Relaxed structures from a DFT study of AlBr adsorbed on Mo(321)

They can include metastable forms and reference structures, such as a clean host or a free molecule. Learned potentials proposed many of the starting structures, and made any amorphous part.

A slab (AlBrMo66), relaxed in rev-vdW-DF2 with the first 30 atoms held:
68
Lattice="9.9571 0 0 -1.9914 11.1768 0 0 0 25" pbc="T T F"
Mo 0 0 6
Mo 7.966 1.863 6
Mo 5.974 3.726 6
Mo 3.983 5.588 6
Mo 1.991 7.451 6
Mo 0 9.314 6
Mo 2.987 0.532 6.841
Mo 0.996 2.395 6.841
Mo 8.961 4.258 6.841
Mo 6.97 6.121 6.841
Mo 4.978 7.983 6.841
Mo 2.987 9.846 6.841
Mo 5.974 1.065 7.683
Mo 3.983 2.927 7.683
Mo 1.991 4.79 7.683
Mo 0 6.653 7.683
Mo 7.966 8.516 7.683
Mo 5.974 10.379 7.683
Mo 8.961 1.597 8.525
Mo 6.97 3.46 8.525
Mo 4.978 5.322 8.525
Mo 2.987 7.185 8.525
Mo 0.996 9.048 8.525
Mo -0.996 10.911 8.525
Mo 3.983 0.266 9.366
Mo 1.991 2.129 9.366
Mo 0 3.992 9.366
Mo 7.966 5.854 9.366
Mo 5.974 7.717 9.366
Mo 3.983 9.58 9.366
Mo 6.99 0.798 10.213
Mo 4.998 2.659 10.217
Mo 3.006 4.52 10.229
Mo 1.017 6.372 10.221
Mo -0.981 8.24 10.197
Mo 6.992 10.11 10.213
Mo 0.044 1.31 11.065
Mo 8.008 3.172 11.07
Mo 6.014 5.034 11.07
Mo 4.018 6.89 11.068
Mo 2.034 8.752 11.057
Mo 0.042 10.623 11.064
Mo 3.029 1.83 11.913
Mo 1.039 3.703 11.917
Mo -0.965 5.568 11.918
Mo 6.974 7.447 11.866
Mo 5.03 9.308 11.89
Mo 3.027 11.161 11.911
Mo -0.036 7.975 12.694
Mo 7.983 0.528 12.773
Mo 6.003 2.388 12.771
Mo 4.008 4.233 12.79
Mo 2.021 6.094 12.849
Mo 7.973 9.837 12.753
Mo 0.969 1.072 13.484
Mo 8.931 2.944 13.487
Mo 6.956 4.834 13.48
Mo 4.985 6.664 13.477
Mo 3.018 8.539 13.489
Mo 0.96 10.371 13.535
Mo 3.967 1.561 14.227
Mo 5.992 9.026 14.217
Mo 3.957 10.905 14.227
Mo 1.962 3.417 14.251
Mo 0.01 5.24 14.288
Mo 7.972 7.217 14.284
Al 1.085 7.804 15.025
Br -0.602 6.579 16.584

A slab (AlBrMo66), relaxed in rev-vdW-DF2 with the first 30 atoms held:
68
Lattice="9.9571 0 0 -1.9914 11.1768 0 0 0 25" pbc="T T F"
Mo 0 0 6
Mo 7.966 1.863 6
Mo 5.974 3.726 6
Mo 3.983 5.588 6
Mo 1.991 7.451 6
Mo 0 9.314 6
Mo 2.987 0.532 6.841
Mo 0.996 2.395 6.841
Mo 8.961 4.258 6.841
Mo 6.97 6.121 6.841
Mo 4.978 7.983 6.841
Mo 2.987 9.846 6.841
Mo 5.974 1.065 7.683
Mo 3.983 2.927 7.683
Mo 1.991 4.79 7.683
Mo 0 6.653 7.683
Mo 7.966 8.516 7.683
Mo 5.974 10.379 7.683
Mo 8.961 1.597 8.525
Mo 6.97 3.46 8.525
Mo 4.978 5.322 8.525
Mo 2.987 7.185 8.525
Mo 0.996 9.048 8.525
Mo -0.996 10.911 8.525
Mo 3.983 0.266 9.366
Mo 1.991 2.129 9.366
Mo 0 3.992 9.366
Mo 7.966 5.854 9.366
Mo 5.974 7.717 9.366
Mo 3.983 9.58 9.366
Mo 6.987 0.794 10.203
Mo 4.989 2.654 10.225
Mo 2.998 4.523 10.214
Mo 1.013 6.392 10.215
Mo -0.977 8.249 10.229
Mo 6.992 10.1 10.211
Mo 0.046 1.309 11.06
Mo 7.998 3.178 11.054
Mo 6.015 5.034 11.064
Mo 4.02 6.898 11.068
Mo 2.033 8.762 11.07
Mo 0.039 10.624 11.075
Mo 3.021 1.87 11.913
Mo 1 3.726 11.868
Mo -0.962 5.566 11.912
Mo 7.007 7.429 11.906
Mo 5.013 9.29 11.905
Mo 3.002 11.167 11.889
Mo 7.936 0.538 12.671
Mo 5.96 2.39 12.764
Mo 3.971 4.256 12.764
Mo 2.004 6.099 12.768
Mo 0.018 7.966 12.782
Mo 7.999 9.826 12.817
Mo 0.997 1.102 13.489
Mo 8.957 2.924 13.508
Mo 6.939 4.812 13.475
Mo 4.934 6.651 13.472
Mo 2.974 8.556 13.489
Mo 1.005 10.409 13.488
Mo 0.013 5.269 14.233
Mo 7.916 7.161 14.238
Mo 4.032 1.541 14.279
Mo 1.957 3.502 14.312
Mo 5.971 9.004 14.258
Mo 4.04 10.92 14.262
Al 8.953 0.22 15.053
Br 3.219 2.734 16.45

A slab (AlBrMo66), relaxed in rev-vdW-DF2 with the first 30 atoms held:
68
Lattice="9.9571 0 0 -1.9914 11.1768 0 0 0 25" pbc="T T F"
Mo 0 0 6
Mo 7.966 1.863 6
Mo 5.974 3.726 6
Mo 3.983 5.588 6
Mo 1.991 7.451 6
Mo 0 9.314 6
Mo 2.987 0.532 6.841
Mo 0.996 2.395 6.841
Mo 8.961 4.258 6.841
Mo 6.97 6.121 6.841
Mo 4.978 7.983 6.841
Mo 2.987 9.846 6.841
Mo 5.974 1.065 7.683
Mo 3.983 2.927 7.683
Mo 1.991 4.79 7.683
Mo 0 6.653 7.683
Mo 7.966 8.516 7.683
Mo 5.974 10.379 7.683
Mo 8.961 1.597 8.525
Mo 6.97 3.46 8.525
Mo 4.978 5.322 8.525
Mo 2.987 7.185 8.525
Mo 0.996 9.048 8.525
Mo -0.996 10.911 8.525
Mo 3.983 0.266 9.366
Mo 1.991 2.129 9.366
Mo 0 3.992 9.366
Mo 7.966 5.854 9.366
Mo 5.974 7.717 9.366
Mo 3.983 9.58 9.366
Mo 6.983 0.79 10.191
Mo 4.998 2.657 10.22
Mo 3.004 4.524 10.217
Mo 1.015 6.379 10.221
Mo -0.978 8.243 10.229
Mo 6.994 10.097 10.21
Mo 0.04 1.314 11.06
Mo 8.007 3.173 11.051
Mo 6.017 5.038 11.074
Mo 4.024 6.897 11.077
Mo 2.032 8.757 11.07
Mo 0.037 10.616 11.069
Mo 3.037 1.843 11.888
Mo 1.032 3.695 11.921
Mo -0.961 5.552 11.926
Mo 7.01 7.434 11.916
Mo 5.017 9.289 11.903
Mo 3.006 11.159 11.884
Mo 7.945 0.537 12.661
Mo 5.979 2.397 12.737
Mo 3.985 4.249 12.778
Mo 2.002 6.118 12.783
Mo 0.028 7.963 12.787
Mo 8.005 9.832 12.823
Mo 1.012 1.07 13.491
Mo 6.936 4.818 13.47
Mo 4.932 6.671 13.488
Mo 2.977 8.56 13.496
Mo 1.001 10.38 13.493
Mo 8.935 2.898 13.561
Mo 4 1.558 14.206
Mo 1.99 3.434 14.229
Mo -0.016 5.307 14.233
Mo 7.922 7.176 14.242
Mo 5.97 9.047 14.263
Mo 4.031 10.919 14.256
Al 8.864 0.337 15.102
Br 8.399 2.632 16.214
